Relaxed structures from a DFT study of TiCl4 adsorbed on graphite(0001)

They can include metastable forms and reference structures, such as a clean host or a free molecule. Learned potentials proposed many of the starting structures, and made any amorphous part.

A slab (C150Cl4Ti), relaxed in r2SCAN+rVV10 with the first 100 atoms held:
155
Lattice="12.2736 0 0 -6.1368 10.6293 0 0 0 28" pbc="T T F"
C 0 0 5
C 2.455 0 5
C 4.909 0 5
C 7.364 0 5
C 9.819 0 5
C 0 1.417 5
C 2.455 1.417 5
C 4.909 1.417 5
C 7.364 1.417 5
C 9.819 1.417 5
C -1.227 2.126 5
C 1.227 2.126 5
C 3.682 2.126 5
C 6.137 2.126 5
C 8.591 2.126 5
C -1.227 3.543 5
C 1.227 3.543 5
C 3.682 3.543 5
C 6.137 3.543 5
C 8.591 3.543 5
C -2.455 4.252 5
C 0 4.252 5
C 2.455 4.252 5
C 4.909 4.252 5
C 7.364 4.252 5
C -2.455 5.669 5
C 0 5.669 5
C 2.455 5.669 5
C 4.909 5.669 5
C 7.364 5.669 5
C -3.682 6.378 5
C -1.227 6.378 5
C 1.227 6.378 5
C 3.682 6.378 5
C 6.137 6.378 5
C -3.682 7.795 5
C -1.227 7.795 5
C 1.227 7.795 5
C 3.682 7.795 5
C 6.137 7.795 5
C -4.909 8.503 5
C -2.455 8.503 5
C 0 8.503 5
C 2.455 8.503 5
C 4.909 8.503 5
C -4.909 9.921 5
C -2.455 9.921 5
C 0 9.921 5
C 2.455 9.921 5
C 4.909 9.921 5
C 0 0 8.342
C 2.455 0 8.342
C 4.909 0 8.342
C 7.364 0 8.342
C 9.819 0 8.342
C 1.227 0.709 8.342
C 3.682 0.709 8.342
C 6.137 0.709 8.342
C 8.591 0.709 8.342
C 11.046 0.709 8.342
C -1.227 2.126 8.342
C 1.227 2.126 8.342
C 3.682 2.126 8.342
C 6.137 2.126 8.342
C 8.591 2.126 8.342
C 0 2.834 8.342
C 2.455 2.834 8.342
C 4.909 2.834 8.342
C 7.364 2.834 8.342
C 9.819 2.834 8.342
C -2.455 4.252 8.342
C 0 4.252 8.342
C 2.455 4.252 8.342
C 4.909 4.252 8.342
C 7.364 4.252 8.342
C -1.227 4.96 8.342
C 1.227 4.96 8.342
C 3.682 4.96 8.342
C 6.137 4.96 8.342
C 8.591 4.96 8.342
C -3.682 6.378 8.342
C -1.227 6.378 8.342
C 1.227 6.378 8.342
C 3.682 6.378 8.342
C 6.137 6.378 8.342
C -2.455 7.086 8.342
C 0 7.086 8.342
C 2.455 7.086 8.342
C 4.909 7.086 8.342
C 7.364 7.086 8.342
C -4.909 8.503 8.342
C -2.455 8.503 8.342
C 0 8.503 8.342
C 2.455 8.503 8.342
C 4.909 8.503 8.342
C -3.682 9.212 8.342
C -1.227 9.212 8.342
C 1.227 9.212 8.342
C 3.682 9.212 8.342
C 6.137 9.212 8.342
C 0.005 0.03 11.706
C 2.459 0.031 11.697
C 4.914 0.031 11.697
C 7.368 0.031 11.705
C 9.823 0.031 11.712
C 0.005 1.448 11.71
C 2.459 1.448 11.706
C 4.914 1.448 11.706
C 7.368 1.448 11.71
C 9.823 1.448 11.712
C -1.223 2.157 11.712
C 1.232 2.156 11.71
C 3.686 2.156 11.71
C 6.141 2.156 11.71
C 8.596 2.157 11.712
C -1.223 3.574 11.709
C 1.232 3.574 11.712
C 3.686 3.574 11.714
C 6.141 3.574 11.713
C 8.596 3.574 11.709
C -2.45 4.283 11.704
C 0.004 4.282 11.709
C 2.459 4.282 11.714
C 4.914 4.282 11.714
C 7.369 4.282 11.71
C -2.45 5.7 11.694
C 0.004 5.7 11.704
C 2.459 5.7 11.713
C 4.914 5.7 11.713
C 7.369 5.7 11.705
C -3.678 6.408 11.696
C -1.223 6.408 11.695
C 1.231 6.408 11.708
C 3.686 6.408 11.713
C 6.141 6.408 11.709
C -3.678 7.825 11.696
C -1.223 7.825 11.695
C 1.231 7.826 11.704
C 3.686 7.826 11.712
C 6.141 7.826 11.705
C -4.905 8.534 11.697
C -2.45 8.534 11.698
C 0.004 8.534 11.695
C 2.459 8.534 11.709
C 4.914 8.534 11.71
C -4.905 9.951 11.696
C -2.45 9.952 11.697
C 0.004 9.951 11.695
C 2.459 9.951 11.709
C 4.914 9.951 11.71
Cl -2.4 6.432 15.039
Cl -4.214 9.507 15.04
Cl -0.644 9.54 15.04
Ti -2.419 8.493 15.751
Cl -2.419 8.491 17.925

A slab (C150Cl4Ti), relaxed in r2SCAN+rVV10 with the first 100 atoms held:
155
Lattice="12.2736 0 0 -6.1368 10.6293 0 0 0 28" pbc="T T F"
C 0 0 5
C 2.455 0 5
C 4.909 0 5
C 7.364 0 5
C 9.819 0 5
C 0 1.417 5
C 2.455 1.417 5
C 4.909 1.417 5
C 7.364 1.417 5
C 9.819 1.417 5
C -1.227 2.126 5
C 1.227 2.126 5
C 3.682 2.126 5
C 6.137 2.126 5
C 8.591 2.126 5
C -1.227 3.543 5
C 1.227 3.543 5
C 3.682 3.543 5
C 6.137 3.543 5
C 8.591 3.543 5
C -2.455 4.252 5
C 0 4.252 5
C 2.455 4.252 5
C 4.909 4.252 5
C 7.364 4.252 5
C -2.455 5.669 5
C 0 5.669 5
C 2.455 5.669 5
C 4.909 5.669 5
C 7.364 5.669 5
C -3.682 6.378 5
C -1.227 6.378 5
C 1.227 6.378 5
C 3.682 6.378 5
C 6.137 6.378 5
C -3.682 7.795 5
C -1.227 7.795 5
C 1.227 7.795 5
C 3.682 7.795 5
C 6.137 7.795 5
C -4.909 8.503 5
C -2.455 8.503 5
C 0 8.503 5
C 2.455 8.503 5
C 4.909 8.503 5
C -4.909 9.921 5
C -2.455 9.921 5
C 0 9.921 5
C 2.455 9.921 5
C 4.909 9.921 5
C 0 0 8.342
C 2.455 0 8.342
C 4.909 0 8.342
C 7.364 0 8.342
C 9.819 0 8.342
C 1.227 0.709 8.342
C 3.682 0.709 8.342
C 6.137 0.709 8.342
C 8.591 0.709 8.342
C 11.046 0.709 8.342
C -1.227 2.126 8.342
C 1.227 2.126 8.342
C 3.682 2.126 8.342
C 6.137 2.126 8.342
C 8.591 2.126 8.342
C 0 2.834 8.342
C 2.455 2.834 8.342
C 4.909 2.834 8.342
C 7.364 2.834 8.342
C 9.819 2.834 8.342
C -2.455 4.252 8.342
C 0 4.252 8.342
C 2.455 4.252 8.342
C 4.909 4.252 8.342
C 7.364 4.252 8.342
C -1.227 4.96 8.342
C 1.227 4.96 8.342
C 3.682 4.96 8.342
C 6.137 4.96 8.342
C 8.591 4.96 8.342
C -3.682 6.378 8.342
C -1.227 6.378 8.342
C 1.227 6.378 8.342
C 3.682 6.378 8.342
C 6.137 6.378 8.342
C -2.455 7.086 8.342
C 0 7.086 8.342
C 2.455 7.086 8.342
C 4.909 7.086 8.342
C 7.364 7.086 8.342
C -4.909 8.503 8.342
C -2.455 8.503 8.342
C 0 8.503 8.342
C 2.455 8.503 8.342
C 4.909 8.503 8.342
C -3.682 9.212 8.342
C -1.227 9.212 8.342
C 1.227 9.212 8.342
C 3.682 9.212 8.342
C 6.137 9.212 8.342
C 0.067 1.381 11.671
C 2.522 1.38 11.671
C 4.976 1.381 11.695
C 7.432 1.381 11.705
C 9.887 1.381 11.696
C -1.16 2.089 11.686
C 1.294 2.089 11.672
C 3.749 2.089 11.686
C 6.204 2.089 11.704
C 8.659 2.089 11.704
C -1.16 3.506 11.695
C 1.294 3.506 11.686
C 3.749 3.506 11.696
C 6.204 3.506 11.705
C 8.659 3.506 11.705
C -2.387 4.215 11.704
C 0.067 4.215 11.696
C 2.522 4.215 11.696
C 4.977 4.215 11.704
C 7.431 4.215 11.707
C -2.387 5.632 11.706
C 0.067 5.632 11.704
C 2.522 5.632 11.704
C 4.977 5.632 11.706
C 7.431 5.632 11.706
C -3.615 6.341 11.704
C -1.16 6.341 11.705
C 1.295 6.341 11.705
C 3.749 6.341 11.706
C 6.204 6.341 11.704
C -3.615 7.759 11.696
C -1.16 7.758 11.704
C 1.295 7.758 11.707
C 3.75 7.758 11.704
C 6.204 7.758 11.696
C -4.842 8.467 11.687
C -2.388 8.467 11.696
C 0.067 8.467 11.705
C 2.522 8.467 11.706
C 4.977 8.467 11.697
C -4.842 9.884 11.672
C -2.388 9.884 11.686
C 0.067 9.884 11.704
C 2.522 9.884 11.704
C 4.977 9.884 11.687
C -6.069 10.593 11.672
C -3.615 10.593 11.671
C -1.16 10.593 11.695
C 1.295 10.592 11.705
C 3.75 10.592 11.697
Cl 11.548 0.733 15.042
Cl 2.374 2.504 15.036
Cl -3.781 9.563 15.04
Ti 1.336 0.724 15.755
Cl 1.339 0.727 17.93

A slab (C150Cl4Ti), relaxed in r2SCAN+rVV10 with the first 100 atoms held:
155
Lattice="12.2736 0 0 -6.1368 10.6293 0 0 0 28" pbc="T T F"
C 0 0 5
C 2.455 0 5
C 4.909 0 5
C 7.364 0 5
C 9.819 0 5
C 0 1.417 5
C 2.455 1.417 5
C 4.909 1.417 5
C 7.364 1.417 5
C 9.819 1.417 5
C -1.227 2.126 5
C 1.227 2.126 5
C 3.682 2.126 5
C 6.137 2.126 5
C 8.591 2.126 5
C -1.227 3.543 5
C 1.227 3.543 5
C 3.682 3.543 5
C 6.137 3.543 5
C 8.591 3.543 5
C -2.455 4.252 5
C 0 4.252 5
C 2.455 4.252 5
C 4.909 4.252 5
C 7.364 4.252 5
C -2.455 5.669 5
C 0 5.669 5
C 2.455 5.669 5
C 4.909 5.669 5
C 7.364 5.669 5
C -3.682 6.378 5
C -1.227 6.378 5
C 1.227 6.378 5
C 3.682 6.378 5
C 6.137 6.378 5
C -3.682 7.795 5
C -1.227 7.795 5
C 1.227 7.795 5
C 3.682 7.795 5
C 6.137 7.795 5
C -4.909 8.503 5
C -2.455 8.503 5
C 0 8.503 5
C 2.455 8.503 5
C 4.909 8.503 5
C -4.909 9.921 5
C -2.455 9.921 5
C 0 9.921 5
C 2.455 9.921 5
C 4.909 9.921 5
C 0 0 8.342
C 2.455 0 8.342
C 4.909 0 8.342
C 7.364 0 8.342
C 9.819 0 8.342
C 1.227 0.709 8.342
C 3.682 0.709 8.342
C 6.137 0.709 8.342
C 8.591 0.709 8.342
C 11.046 0.709 8.342
C -1.227 2.126 8.342
C 1.227 2.126 8.342
C 3.682 2.126 8.342
C 6.137 2.126 8.342
C 8.591 2.126 8.342
C 0 2.834 8.342
C 2.455 2.834 8.342
C 4.909 2.834 8.342
C 7.364 2.834 8.342
C 9.819 2.834 8.342
C -2.455 4.252 8.342
C 0 4.252 8.342
C 2.455 4.252 8.342
C 4.909 4.252 8.342
C 7.364 4.252 8.342
C -1.227 4.96 8.342
C 1.227 4.96 8.342
C 3.682 4.96 8.342
C 6.137 4.96 8.342
C 8.591 4.96 8.342
C -3.682 6.378 8.342
C -1.227 6.378 8.342
C 1.227 6.378 8.342
C 3.682 6.378 8.342
C 6.137 6.378 8.342
C -2.455 7.086 8.342
C 0 7.086 8.342
C 2.455 7.086 8.342
C 4.909 7.086 8.342
C 7.364 7.086 8.342
C -4.909 8.503 8.342
C -2.455 8.503 8.342
C 0 8.503 8.342
C 2.455 8.503 8.342
C 4.909 8.503 8.342
C -3.682 9.212 8.342
C -1.227 9.212 8.342
C 1.227 9.212 8.342
C 3.682 9.212 8.342
C 6.137 9.212 8.342
C -0.029 0.057 11.693
C 2.425 0.057 11.691
C 4.88 0.057 11.698
C 7.335 0.057 11.715
C 9.79 0.057 11.713
C -0.03 1.474 11.696
C 2.425 1.474 11.698
C 4.88 1.474 11.704
C 7.335 1.475 11.716
C 9.79 1.475 11.713
C -1.257 2.183 11.708
C 1.197 2.183 11.699
C 3.653 2.183 11.701
C 6.107 2.183 11.713
C 8.562 2.183 11.718
C -1.257 3.6 11.715
C 1.198 3.6 11.707
C 3.653 3.6 11.705
C 6.107 3.6 11.716
C 8.562 3.6 11.719
C -2.484 4.309 11.719
C -0.029 4.309 11.714
C 2.425 4.309 11.707
C 4.88 4.309 11.713
C 7.335 4.309 11.72
C -2.484 5.726 11.718
C -0.029 5.726 11.717
C 2.425 5.726 11.715
C 4.88 5.726 11.717
C 7.335 5.726 11.719
C -3.712 6.435 11.717
C -1.257 6.435 11.717
C 1.198 6.435 11.718
C 3.653 6.435 11.717
C 6.107 6.435 11.717
C -3.712 7.852 11.709
C -1.257 7.852 11.712
C 1.198 7.852 11.718
C 3.653 7.852 11.717
C 6.107 7.852 11.713
C -4.939 8.561 11.705
C -2.484 8.561 11.702
C -0.03 8.561 11.714
C 2.425 8.561 11.717
C 4.88 8.561 11.712
C -4.939 9.978 11.694
C -2.484 9.978 11.691
C -0.03 9.978 11.71
C 2.425 9.978 11.717
C 4.88 9.978 11.706
Cl 0.317 0.468 15.053
Cl 2.697 3.128 15.055
Cl -2.327 10.361 15.068
Ti 2.273 1.111 15.77
Cl 2.26 1.113 17.945
